Relaxed structures from a DFT study of CH3NCH2 adsorbed on Al-terminated γ-TiAl(110)

They can include metastable forms and reference structures, such as a clean host or a free molecule. Learned potentials proposed many of the starting structures, and made any amorphous part.

A slab (Al48C2H5NTi36), relaxed in rev-vdW-DF2 with the first 48 atoms held:
92
Lattice="12.1905 0 0 -4.0635 11.2331 0 0 0 25" pbc="T T F"
Al 0 1.404 6
Al 4.064 1.404 6
Al 8.127 1.404 6
Al 0 4.212 6
Al 4.064 4.212 6
Al 8.127 4.212 6
Al 0 7.021 6
Al 4.064 7.021 6
Al 8.127 7.021 6
Al 0 9.829 6
Al 4.064 9.829 6
Al 8.127 9.829 6
Ti 2.032 0 7.404
Ti 6.095 0 7.404
Ti 10.159 0 7.404
Ti 2.032 2.808 7.404
Ti 6.095 2.808 7.404
Ti 10.159 2.808 7.404
Ti -2.032 5.617 7.404
Ti 2.032 5.617 7.404
Ti 6.095 5.617 7.404
Ti -2.032 8.425 7.404
Ti 2.032 8.425 7.404
Ti 6.095 8.425 7.404
Al 0 1.404 8.808
Al 4.064 1.404 8.808
Al 8.127 1.404 8.808
Al 0 4.212 8.808
Al 4.064 4.212 8.808
Al 8.127 4.212 8.808
Al 0 7.021 8.808
Al 4.064 7.021 8.808
Al 8.127 7.021 8.808
Al 0 9.829 8.808
Al 4.064 9.829 8.808
Al 8.127 9.829 8.808
Ti 2.032 0 10.212
Ti 6.095 0 10.212
Ti 10.159 0 10.212
Ti 2.032 2.808 10.212
Ti 6.095 2.808 10.212
Ti 10.159 2.808 10.212
Ti -2.032 5.617 10.212
Ti 2.032 5.617 10.212
Ti 6.095 5.617 10.212
Ti -2.032 8.425 10.212
Ti 2.032 8.425 10.212
Ti 6.095 8.425 10.212
Al 0.006 1.393 11.648
Al 8.126 1.407 11.613
Al -0.012 4.22 11.628
Al 4.058 4.188 11.644
Al 8.134 4.214 11.612
Al -0.005 7.04 11.643
Al 4.075 6.982 11.618
Al 8.13 7.048 11.618
Al -0.011 9.848 11.641
Al 4.07 9.81 11.6
Al 4.044 1.395 11.721
Al 8.14 9.86 11.651
Ti 6.144 2.809 13.049
Ti 10.154 2.822 13.023
Ti 6.149 5.599 13.013
Ti 10.111 5.675 13.002
Ti 2.131 8.36 13.016
Ti 6.078 8.416 12.999
Ti 2.103 11.181 13.035
Ti 6.021 11.221 13.011
Ti 1.935 2.822 13.138
Ti 2.015 5.574 13.068
Ti -2.067 8.507 13.073
Ti 2.085 0.082 13.411
Al 4.153 4.206 14.335
Al 8.15 4.226 14.348
Al -0.14 4.285 14.346
Al -0.021 7.026 14.336
Al 4.104 6.961 14.346
Al 0.172 9.71 14.287
Al -0.252 1.38 14.384
Al 8.138 1.404 14.358
Al 8.108 7.05 14.35
Al 4.09 9.787 14.356
Al 8.018 9.832 14.366
Al 4.457 1.35 14.537
H 2.146 2.737 15.149
C 1.754 1.654 15.199
N 2.832 0.725 15.379
H 1.115 1.697 16.112
C 2.81 0.005 16.661
H -0.411 10.528 16.709
H -2.187 10.659 16.766
H 2.906 0.713 17.503

A slab (Al48C2H5NTi36), relaxed in rev-vdW-DF2 with the first 48 atoms held:
92
Lattice="12.1905 0 0 -4.0635 11.2331 0 0 0 25" pbc="T T F"
Al 0 1.404 6
Al 4.064 1.404 6
Al 8.127 1.404 6
Al 0 4.212 6
Al 4.064 4.212 6
Al 8.127 4.212 6
Al 0 7.021 6
Al 4.064 7.021 6
Al 8.127 7.021 6
Al 0 9.829 6
Al 4.064 9.829 6
Al 8.127 9.829 6
Ti 2.032 0 7.404
Ti 6.095 0 7.404
Ti 10.159 0 7.404
Ti 2.032 2.808 7.404
Ti 6.095 2.808 7.404
Ti 10.159 2.808 7.404
Ti -2.032 5.617 7.404
Ti 2.032 5.617 7.404
Ti 6.095 5.617 7.404
Ti -2.032 8.425 7.404
Ti 2.032 8.425 7.404
Ti 6.095 8.425 7.404
Al 0 1.404 8.808
Al 4.064 1.404 8.808
Al 8.127 1.404 8.808
Al 0 4.212 8.808
Al 4.064 4.212 8.808
Al 8.127 4.212 8.808
Al 0 7.021 8.808
Al 4.064 7.021 8.808
Al 8.127 7.021 8.808
Al 0 9.829 8.808
Al 4.064 9.829 8.808
Al 8.127 9.829 8.808
Ti 2.032 0 10.212
Ti 6.095 0 10.212
Ti 10.159 0 10.212
Ti 2.032 2.808 10.212
Ti 6.095 2.808 10.212
Ti 10.159 2.808 10.212
Ti -2.032 5.617 10.212
Ti 2.032 5.617 10.212
Ti 6.095 5.617 10.212
Ti -2.032 8.425 10.212
Ti 2.032 8.425 10.212
Ti 6.095 8.425 10.212
Al 0.021 1.414 11.633
Al 4.038 1.369 11.591
Al 4.059 4.222 11.581
Al 8.125 6.997 11.642
Al 4.073 7.063 11.603
Al -0.014 9.789 11.626
Al 8.136 9.823 11.633
Al 4.067 9.872 11.649
Al 8.139 1.437 11.684
Al 0.016 4.226 11.651
Al 8.111 4.185 11.656
Al -0.014 6.984 11.663
Ti 5.945 2.768 12.931
Ti 2.091 2.816 13.002
Ti 6.036 5.645 12.988
Ti 2.163 5.655 13.01
Ti 2.04 8.424 13.044
Ti 6.1 8.472 13.014
Ti -2.013 11.183 13.015
Ti 1.951 11.213 13.045
Ti 10.221 0.058 13.063
Ti -2.051 8.336 13.066
Ti 10.279 2.844 13.196
Ti 10.085 5.518 13.205
Al 0.235 4.279 14.332
Al 8.016 1.337 14.399
Al 0.158 1.383 14.361
Al 4.048 1.38 14.359
Al 4.094 4.215 14.356
Al 0.037 6.979 14.36
Al 8.031 7.033 14.382
Al 4.098 7.073 14.358
Al -0.029 9.77 14.365
Al 8.136 9.818 14.359
Al 4.074 9.862 14.357
Al 7.716 4.296 14.456
H 10.36 2.69 15.227
C 9.541 3.489 15.292
N 8.245 2.861 15.647
H 9.874 4.199 16.067
C 7.919 2.762 17.079
H 6.881 2.415 17.189
H 8.591 2.047 17.582
H 8.016 3.744 17.573

A slab (Al48C2H5NTi36), relaxed in rev-vdW-DF2 with the first 48 atoms held:
92
Lattice="12.1905 0 0 -4.0635 11.2331 0 0 0 25" pbc="T T F"
Al 0 1.404 6
Al 4.064 1.404 6
Al 8.127 1.404 6
Al 0 4.212 6
Al 4.064 4.212 6
Al 8.127 4.212 6
Al 0 7.021 6
Al 4.064 7.021 6
Al 8.127 7.021 6
Al 0 9.829 6
Al 4.064 9.829 6
Al 8.127 9.829 6
Ti 2.032 0 7.404
Ti 6.095 0 7.404
Ti 10.159 0 7.404
Ti 2.032 2.808 7.404
Ti 6.095 2.808 7.404
Ti 10.159 2.808 7.404
Ti -2.032 5.617 7.404
Ti 2.032 5.617 7.404
Ti 6.095 5.617 7.404
Ti -2.032 8.425 7.404
Ti 2.032 8.425 7.404
Ti 6.095 8.425 7.404
Al 0 1.404 8.808
Al 4.064 1.404 8.808
Al 8.127 1.404 8.808
Al 0 4.212 8.808
Al 4.064 4.212 8.808
Al 8.127 4.212 8.808
Al 0 7.021 8.808
Al 4.064 7.021 8.808
Al 8.127 7.021 8.808
Al 0 9.829 8.808
Al 4.064 9.829 8.808
Al 8.127 9.829 8.808
Ti 2.032 0 10.212
Ti 6.095 0 10.212
Ti 10.159 0 10.212
Ti 2.032 2.808 10.212
Ti 6.095 2.808 10.212
Ti 10.159 2.808 10.212
Ti -2.032 5.617 10.212
Ti 2.032 5.617 10.212
Ti 6.095 5.617 10.212
Ti -2.032 8.425 10.212
Ti 2.032 8.425 10.212
Ti 6.095 8.425 10.212
Al -0.007 1.429 11.619
Al 4.065 1.41 11.63
Al 8.117 1.368 11.629
Al -0.007 4.217 11.627
Al 4.075 4.235 11.633
Al 8.113 4.194 11.611
Al 8.141 7.008 11.601
Al 8.143 9.848 11.601
Al 0.007 7.03 11.687
Al 4.053 7.053 11.66
Al 0.019 9.816 11.664
Al 4.043 9.79 11.663
Ti 1.986 0.071 13.012
Ti 6.109 2.779 13.03
Ti 10.099 2.78 13.015
Ti 2.049 2.871 13.032
Ti 2.057 5.649 13.046
Ti 6.138 5.636 13.027
Ti 10.104 5.562 13.02
Ti -2.069 8.429 12.996
Ti 6.255 8.428 13.027
Ti 6.127 11.209 13.025
Ti 2.042 11.191 13.05
Ti 1.771 8.386 13.569
Al -0.011 1.444 14.337
Al 4.043 1.452 14.338
Al -0.054 4.175 14.317
Al 4.189 7.065 14.326
Al 4.154 9.776 14.335
Al 8.133 1.348 14.363
Al 8.112 4.178 14.357
Al 4.112 4.251 14.358
Al 8.166 7.004 14.373
Al 8.178 9.861 14.369
Al -0.279 9.984 14.414
Al -0.424 6.888 14.558
N 1.062 7.582 15.537
C 0.934 9 15.782
H 1.845 9.454 16.205
H 1.877 5.797 16.337
H 0.107 9.229 16.501
C 1.718 6.846 16.626
H 2.701 7.296 16.858
H 1.097 6.881 17.539

A slab (Al48C2H5NTi36), relaxed in rev-vdW-DF2 with the first 48 atoms held:
92
Lattice="12.1905 0 0 -4.0635 11.2331 0 0 0 25" pbc="T T F"
Al 0 1.404 6
Al 4.064 1.404 6
Al 8.127 1.404 6
Al 0 4.212 6
Al 4.064 4.212 6
Al 8.127 4.212 6
Al 0 7.021 6
Al 4.064 7.021 6
Al 8.127 7.021 6
Al 0 9.829 6
Al 4.064 9.829 6
Al 8.127 9.829 6
Ti 2.032 0 7.404
Ti 6.095 0 7.404
Ti 10.159 0 7.404
Ti 2.032 2.808 7.404
Ti 6.095 2.808 7.404
Ti 10.159 2.808 7.404
Ti -2.032 5.617 7.404
Ti 2.032 5.617 7.404
Ti 6.095 5.617 7.404
Ti -2.032 8.425 7.404
Ti 2.032 8.425 7.404
Ti 6.095 8.425 7.404
Al 0 1.404 8.808
Al 4.064 1.404 8.808
Al 8.127 1.404 8.808
Al 0 4.212 8.808
Al 4.064 4.212 8.808
Al 8.127 4.212 8.808
Al 0 7.021 8.808
Al 4.064 7.021 8.808
Al 8.127 7.021 8.808
Al 0 9.829 8.808
Al 4.064 9.829 8.808
Al 8.127 9.829 8.808
Ti 2.032 0 10.212
Ti 6.095 0 10.212
Ti 10.159 0 10.212
Ti 2.032 2.808 10.212
Ti 6.095 2.808 10.212
Ti 10.159 2.808 10.212
Ti -2.032 5.617 10.212
Ti 2.032 5.617 10.212
Ti 6.095 5.617 10.212
Ti -2.032 8.425 10.212
Ti 2.032 8.425 10.212
Ti 6.095 8.425 10.212
Al -0.007 1.409 11.627
Al 4.075 1.427 11.634
Al 8.113 1.385 11.611
Al 8.141 4.2 11.601
Al 8.143 7.04 11.601
Al 0.002 9.835 11.63
Al 4.054 9.793 11.629
Al 8.119 9.853 11.619
Al 0.007 4.222 11.687
Al 4.053 4.245 11.66
Al 0.019 7.008 11.663
Al 4.043 6.982 11.663
Ti 2.049 0.063 13.033
Ti 2.056 2.841 13.046
Ti 6.138 2.828 13.026
Ti 10.104 2.753 13.02
Ti 6.255 5.62 13.028
Ti 10.122 5.622 12.996
Ti 2.042 8.383 13.049
Ti 6.126 8.4 13.026
Ti -2.078 8.496 13.012
Ti 2.045 11.205 13.029
Ti 6.035 11.204 13.015
Ti 1.77 5.579 13.572
Al -0.054 1.367 14.317
Al 4.188 4.256 14.326
Al 4.152 6.968 14.334
Al -0.02 9.877 14.339
Al 8.116 9.869 14.338
Al 4.112 1.443 14.358
Al 8.112 1.37 14.357
Al 8.167 4.196 14.374
Al 8.178 7.053 14.369
Al -0.277 7.177 14.414
Al 4.069 9.773 14.363
Al -0.425 4.078 14.558
N 1.059 4.772 15.538
C 0.932 6.19 15.783
H 1.842 6.643 16.209
H 1.876 2.987 16.335
H 0.102 6.419 16.499
C 1.718 4.035 16.625
H 2.7 4.486 16.856
H 1.097 4.07 17.539

A slab (Al48C2H5NTi36), relaxed in rev-vdW-DF2 with the first 48 atoms held:
92
Lattice="12.1905 0 0 -4.0635 11.2331 0 0 0 25" pbc="T T F"
Al 0 1.404 6
Al 4.064 1.404 6
Al 8.127 1.404 6
Al 0 4.212 6
Al 4.064 4.212 6
Al 8.127 4.212 6
Al 0 7.021 6
Al 4.064 7.021 6
Al 8.127 7.021 6
Al 0 9.829 6
Al 4.064 9.829 6
Al 8.127 9.829 6
Ti 2.032 0 7.404
Ti 6.095 0 7.404
Ti 10.159 0 7.404
Ti 2.032 2.808 7.404
Ti 6.095 2.808 7.404
Ti 10.159 2.808 7.404
Ti -2.032 5.617 7.404
Ti 2.032 5.617 7.404
Ti 6.095 5.617 7.404
Ti -2.032 8.425 7.404
Ti 2.032 8.425 7.404
Ti 6.095 8.425 7.404
Al 0 1.404 8.808
Al 4.064 1.404 8.808
Al 8.127 1.404 8.808
Al 0 4.212 8.808
Al 4.064 4.212 8.808
Al 8.127 4.212 8.808
Al 0 7.021 8.808
Al 4.064 7.021 8.808
Al 8.127 7.021 8.808
Al 0 9.829 8.808
Al 4.064 9.829 8.808
Al 8.127 9.829 8.808
Ti 2.032 0 10.212
Ti 6.095 0 10.212
Ti 10.159 0 10.212
Ti 2.032 2.808 10.212
Ti 6.095 2.808 10.212
Ti 10.159 2.808 10.212
Ti -2.032 5.617 10.212
Ti 2.032 5.617 10.212
Ti 6.095 5.617 10.212
Ti -2.032 8.425 10.212
Ti 2.032 8.425 10.212
Ti 6.095 8.425 10.212
Al -0.005 1.404 11.639
Al 4.07 1.404 11.639
Al 8.127 1.404 11.633
Al -0.003 4.208 11.637
Al 4.066 4.208 11.637
Al 8.127 4.216 11.631
Al -0.001 7.02 11.634
Al 4.062 7.018 11.634
Al 8.128 7.024 11.635
Al 0.003 9.833 11.637
Al 4.062 9.825 11.631
Al 8.125 9.833 11.637
Ti -2.026 5.617 13.044
Ti 2.029 5.611 13.047
Ti 6.092 5.62 13.042
Ti -2.028 8.429 13.047
Ti 2.025 8.421 13.042
Ti 6.098 8.425 13.045
Ti 2.033 0.005 13.054
Ti 6.119 0.004 13.058
Ti 10.137 0.005 13.057
Ti 2.034 2.803 13.054
Ti 6.119 2.804 13.057
Ti 10.136 2.802 13.057
Al 8.126 4.235 14.347
Al 4.059 9.807 14.347
Al -0.009 1.404 14.364
Al 4.079 1.405 14.366
Al -0.005 4.205 14.366
Al 4.068 4.209 14.365
Al 0 7.019 14.365
Al 4.06 7.016 14.36
Al 8.129 7.027 14.36
Al 0.006 9.835 14.365
Al 8.124 9.833 14.367
Al 8.125 1.403 14.523
N 8.143 1.405 16.575
H 10.18 1.31 16.721
H 6.322 2.368 16.943
H 6.251 0.6 16.962
C 9.226 1.357 17.256
C 6.858 1.464 17.27
H 9.214 1.361 18.353
H 6.99 1.47 18.362
